Relaxed structures from a DFT study of H2O2 adsorbed on Si(100)-(2×1), with one NH2 and one H on each dimer, and every NH2 on the same side of the row

They can include metastable forms and reference structures, such as a clean host or a free molecule. Learned potentials proposed many of the starting structures, and made any amorphous part.

A slab (H30N4O2Si56), relaxed in r2SCAN+rVV10 with the first 32 atoms held:
92
Lattice="10.8715 0 0 0 10.8715 0 0 0 28" pbc="T T F"
H 0.806 0.806 5.006
H 6.239 0.804 5
H 1.912 1.912 5.006
H 7.35 1.914 5
H 3.524 3.524 5.006
H 8.957 3.522 5
H 4.63 4.63 5.006
H 10.068 4.632 5
H 0.804 6.239 5
H 6.242 6.242 5.006
H 7.348 7.348 5.006
H 1.914 7.35 5
H 3.522 8.957 5
H 8.959 8.959 5.006
H 4.632 10.068 5
H 10.066 10.066 5.006
Si 0 0 5.928
Si 5.436 0 5.928
Si 2.718 2.718 5.928
Si 8.154 2.718 5.928
Si 0 5.436 5.928
Si 5.436 5.436 5.928
Si 2.718 8.154 5.928
Si 8.154 8.154 5.928
Si 4.077 1.359 7.287
Si 9.513 1.359 7.287
Si 1.359 4.077 7.287
Si 6.795 4.077 7.287
Si 4.077 6.795 7.287
Si 9.513 6.795 7.287
Si 1.359 9.513 7.287
Si 6.795 9.513 7.287
Si 8.132 0.022 8.643
Si 5.455 2.696 8.642
Si 10.85 2.744 8.645
Si 8.178 5.417 8.644
Si 2.691 5.459 8.645
Si 0.021 8.128 8.643
Si 5.414 8.177 8.645
Si 2.743 10.85 8.643
Si 1.364 1.363 9.918
Si 4.073 4.076 9.919
Si 6.799 6.799 9.923
Si 9.508 9.505 9.92
Si 6.795 1.361 10.075
Si 9.523 4.09 10.084
Si 1.349 6.789 10.085
Si 4.074 9.51 10.081
Si 2.715 2.723 11.248
Si 5.437 5.433 11.228
Si 0.013 10.858 11.221
Si 8.162 8.146 11.255
Si 8.161 2.724 11.463
Si 0.005 5.436 11.511
Si 2.716 8.139 11.474
Si 5.446 10.865 11.473
Si 9.593 1.284 12.687
Si 4.017 1.426 12.713
Si 6.734 4.153 12.715
Si 4.15 6.713 12.713
Si 6.877 9.45 12.734
Si 1.286 9.57 12.72
Si 1.45 4.011 12.763
Si 9.442 6.869 12.765
Si 2.225 0.492 13.915
Si 0.506 2.185 13.93
Si 4.949 3.219 13.922
Si 7.61 5.966 13.934
Si 3.257 4.936 13.995
Si 5.909 7.682 13.957
Si 10.363 8.676 13.962
Si 8.674 10.401 13.96
H 2.584 0.136 15.326
H 5.329 2.838 15.325
O 10.763 5.352 15.376
H 7.908 5.577 15.354
H 10.739 8.333 15.367
H 10.646 4.365 15.47
N 8.38 0.102 15.592
N 10.821 2.6 15.558
N 5.523 8.158 15.587
H 7.666 0.816 15.677
N 2.954 5.369 15.651
H 5.214 9.114 15.71
H 10.075 1.987 15.882
H 1.997 5.635 15.864
H 4.885 7.543 16.079
H 0.674 2.606 16.268
H 8.198 10.258 16.286
H 3.308 4.749 16.365
H 9.355 6.064 16.406
O 10.258 5.812 16.656

A slab (H30N4O2Si56), relaxed in r2SCAN+rVV10 with the first 32 atoms held:
92
Lattice="10.8715 0 0 0 10.8715 0 0 0 28" pbc="T T F"
H 0.806 0.806 5.006
H 6.239 0.804 5
H 1.912 1.912 5.006
H 7.35 1.914 5
H 3.524 3.524 5.006
H 8.957 3.522 5
H 4.63 4.63 5.006
H 10.068 4.632 5
H 0.804 6.239 5
H 6.242 6.242 5.006
H 7.348 7.348 5.006
H 1.914 7.35 5
H 3.522 8.957 5
H 8.959 8.959 5.006
H 4.632 10.068 5
H 10.066 10.066 5.006
Si 0 0 5.928
Si 5.436 0 5.928
Si 2.718 2.718 5.928
Si 8.154 2.718 5.928
Si 0 5.436 5.928
Si 5.436 5.436 5.928
Si 2.718 8.154 5.928
Si 8.154 8.154 5.928
Si 4.077 1.359 7.287
Si 9.513 1.359 7.287
Si 1.359 4.077 7.287
Si 6.795 4.077 7.287
Si 4.077 6.795 7.287
Si 9.513 6.795 7.287
Si 1.359 9.513 7.287
Si 6.795 9.513 7.287
Si 8.141 0.021 8.645
Si 5.455 2.7 8.645
Si 10.847 2.741 8.646
Si 8.173 5.411 8.641
Si 2.7 5.45 8.645
Si 0.022 8.143 8.643
Si 5.412 8.176 8.643
Si 2.736 10.848 8.643
Si 1.351 1.352 9.922
Si 4.071 4.068 9.94
Si 6.788 6.787 9.917
Si 9.53 9.53 9.941
Si 6.803 1.364 10.067
Si 9.507 4.077 10.081
Si 1.363 6.801 10.061
Si 4.071 9.511 10.076
Si 8.164 8.141 11.218
Si 0.01 0.025 11.289
Si 2.711 2.685 11.251
Si 5.43 5.438 11.254
Si 5.451 10.867 11.45
Si 8.152 2.712 11.483
Si 0.003 5.452 11.451
Si 2.726 8.135 11.474
Si 4.045 1.42 12.721
Si 1.435 4.032 12.68
Si 6.718 4.142 12.729
Si 9.449 6.87 12.719
Si 6.881 9.436 12.683
Si 1.296 9.551 12.727
Si 9.579 1.317 12.777
Si 4.159 6.732 12.757
Si 4.911 3.245 13.942
Si 7.652 5.941 13.924
Si 10.354 8.662 13.95
Si 8.639 10.367 13.95
Si 2.457 0.266 14.017
Si 3.174 4.96 13.962
Si 5.977 7.675 13.962
Si 0.309 2.51 14.074
O 1.369 1.359 14.63
H 3.098 10.493 15.207
H 5.294 2.86 15.339
H 8.02 5.583 15.334
H 10.131 4.193 15.386
H 10.709 8.291 15.354
N 10.673 3.346 15.483
N 2.517 5.415 15.491
N 5.759 8.182 15.621
N 8.195 10.775 15.603
H 7.674 0.769 15.694
H 5.038 8.868 15.808
H 1.82 4.802 15.9
H 7.661 10.041 16.061
H 3.086 5.854 16.198
H 10.349 2.765 16.257
H 5.729 7.462 16.33
H 9.715 0.429 16.641
H 0.358 0.7 16.621
O 10.43 0.897 17.12

A slab (H30N4O2Si56), relaxed in r2SCAN+rVV10 with the first 32 atoms held:
92
Lattice="10.8715 0 0 0 10.8715 0 0 0 28" pbc="T T F"
H 0.806 0.806 5.006
H 6.239 0.804 5
H 1.912 1.912 5.006
H 7.35 1.914 5
H 3.524 3.524 5.006
H 8.957 3.522 5
H 4.63 4.63 5.006
H 10.068 4.632 5
H 0.804 6.239 5
H 6.242 6.242 5.006
H 7.348 7.348 5.006
H 1.914 7.35 5
H 3.522 8.957 5
H 8.959 8.959 5.006
H 4.632 10.068 5
H 10.066 10.066 5.006
Si 0 0 5.928
Si 5.436 0 5.928
Si 2.718 2.718 5.928
Si 8.154 2.718 5.928
Si 0 5.436 5.928
Si 5.436 5.436 5.928
Si 2.718 8.154 5.928
Si 8.154 8.154 5.928
Si 4.077 1.359 7.287
Si 9.513 1.359 7.287
Si 1.359 4.077 7.287
Si 6.795 4.077 7.287
Si 4.077 6.795 7.287
Si 9.513 6.795 7.287
Si 1.359 9.513 7.287
Si 6.795 9.513 7.287
Si 8.13 0.023 8.641
Si 5.453 2.697 8.644
Si 10.858 2.739 8.645
Si 8.172 5.418 8.645
Si 2.694 5.459 8.646
Si 0.023 8.127 8.64
Si 5.417 8.168 8.644
Si 2.738 10.861 8.643
Si 1.375 1.375 9.941
Si 4.069 4.075 9.927
Si 6.785 6.783 9.94
Si 9.51 9.505 9.911
Si 6.79 1.359 10.074
Si 9.521 4.083 10.068
Si 1.355 6.793 10.085
Si 4.076 9.514 10.06
Si 8.155 8.151 11.24
Si 0.008 10.86 11.218
Si 2.726 2.743 11.287
Si 5.42 5.416 11.263
Si 8.169 2.716 11.451
Si 0 5.428 11.487
Si 2.723 8.165 11.459
Si 5.441 10.851 11.463
Si 9.601 1.285 12.687
Si 4.015 1.395 12.72
Si 6.759 4.139 12.719
Si 4.16 6.767 12.713
Si 9.437 6.865 12.728
Si 6.888 9.452 12.73
Si 1.288 9.584 12.717
Si 1.43 4.035 12.78
Si 2.2 0.505 13.94
Si 7.638 5.954 13.945
Si 10.361 8.664 13.931
Si 0.488 2.214 13.954
Si 5.175 2.979 14.015
Si 5.947 7.689 13.972
Si 8.684 10.4 13.959
Si 3.026 5.229 14.085
O 4.088 4.07 14.63
H 5.817 2.33 15.201
H 2.565 0.129 15.343
H 8.019 5.574 15.342
H 10.735 8.3 15.335
H 2.023 6.928 15.421
N 2.492 6.037 15.491
N 8.422 0.046 15.605
N 0.056 2.606 15.612
N 5.605 8.189 15.601
H 7.819 0.851 15.729
H 10.412 3.472 15.724
H 5.241 9.125 15.72
H 10.412 1.867 16.082
H 5.06 7.549 16.166
H 2.162 5.47 16.27
H 8.145 10.2 16.263
H 1.597 3.111 16.641
H 3.104 3.415 16.591
O 2.316 3.569 17.121
